Relaxed crystal structures

Li2EuGeS4 (I-42m), relaxed in r2SCAN:
{"group": "I-42m", "cell": {"a": 6.536, "c": 7.699}, "sites": [["Li", "4d", 0, 0.5, 0.25], ["Eu", "2a", 0, 0, 0], ["Ge", "2b", 0, 0, 0.5], ["S", "8i", 0.1973, 0.1973, 0.3361]]}

EuPtCd2 (Cmcm), relaxed in r2SCAN:
{"group": "Cmcm", "cell": {"a": 4.315, "b": 10.244, "c": 8.315}, "sites": [["Eu", "4c", 0, 0.066, 0.25], ["Pt", "4c", 0, 0.7775, 0.25], ["Cd", "8f", 0, 0.3556, 0.0516]]}

Eu2IrGa (Amm2), relaxed in r2SCAN:
{"group": "Amm2", "cell": {"a": 4.246, "b": 4.353, "c": 10.997}, "sites": [["Eu", "2a", 0, 0, 0.14], ["Eu", "2b", 0.5, 0, 0.8537], ["Ir", "2a", 0, 0, 0.4372], ["Ga", "2b", 0.5, 0, 0.554]]}

EuIrGa3 (I4mm), relaxed in r2SCAN:
{"group": "I4mm", "cell": {"a": 4.305, "c": 10.568}, "sites": [["Eu", "2a", 0, 0, 0], ["Ir", "2a", 0, 0, 0.6331], ["Ga", "2a", 0, 0, 0.4039], ["Ga", "4b", 0, 0.5, 0.2506]]}

EuIrAl3 (I4mm), relaxed in r2SCAN:
{"group": "I4mm", "cell": {"a": 4.269, "c": 10.878}, "sites": [["Eu", "2a", 0, 0, 0], ["Ir", "2a", 0, 0, 0.6302], ["Al", "2a", 0, 0, 0.4059], ["Al", "4b", 0, 0.5, 0.2461]]}

EuPtCd2Ge (I4mm), relaxed in r2SCAN:
{"group": "I4mm", "cell": {"a": 4.352, "c": 11.751}, "sites": [["Eu", "2a", 0, 0, 0], ["Pt", "2a", 0, 0, 0.6018], ["Ge", "2a", 0, 0, 0.3977], ["Cd", "4b", 0, 0.5, 0.2493]]}

EuIrZn2Sb (I4mm), relaxed in r2SCAN:
{"group": "I4mm", "cell": {"a": 4.329, "c": 11.295}, "sites": [["Eu", "2a", 0, 0, 0], ["Ir", "2a", 0, 0, 0.6156], ["Sb", "2a", 0, 0, 0.3875], ["Zn", "4b", 0, 0.5, 0.2287]]}

EuPtZn2Ge (I4mm), relaxed in r2SCAN:
{"group": "I4mm", "cell": {"a": 4.23, "c": 10.722}, "sites": [["Eu", "2a", 0, 0, 0], ["Pt", "2a", 0, 0, 0.6187], ["Ge", "2a", 0, 0, 0.3902], ["Zn", "4b", 0, 0.5, 0.2534]]}
